Relaxed surfaces of Zr3C8Ta4Ca2 (P-3m1)

Miller indices refer to the conventional cell with roughly a = 3.3 Å, c = 24.6 Å. A slab's termination, or an adsorbate's site, needn't be the most stable one. Unless it was free, the lattice is the bulk crystal's, which may come from another functional.

A (0001) slab (8 C, 2 Ca, 4 Ta and 3 Zr atoms), relaxed in r2SCAN:
17
Lattice="3.251 0 0 -1.6255 2.8154 0 0 0 36.3951" pbc="T T F"
Ca 0 1.877 7.526
C 1.625 0.938 9.052
Ta 0 0 10.244
C 0 1.877 11.523
Zr 1.625 0.938 12.896
C 0 0 14.312
Ta 0 1.877 15.56
C 1.625 0.938 16.795
Zr 0 0 18.198
C 0 1.877 19.601
Ta 1.625 0.938 20.835
C 0 0 22.083
Zr 0 1.877 23.499
C 1.625 0.938 24.872
Ta 0 0 26.151
C 0 1.877 27.343
Ca 1.625 0.938 28.869
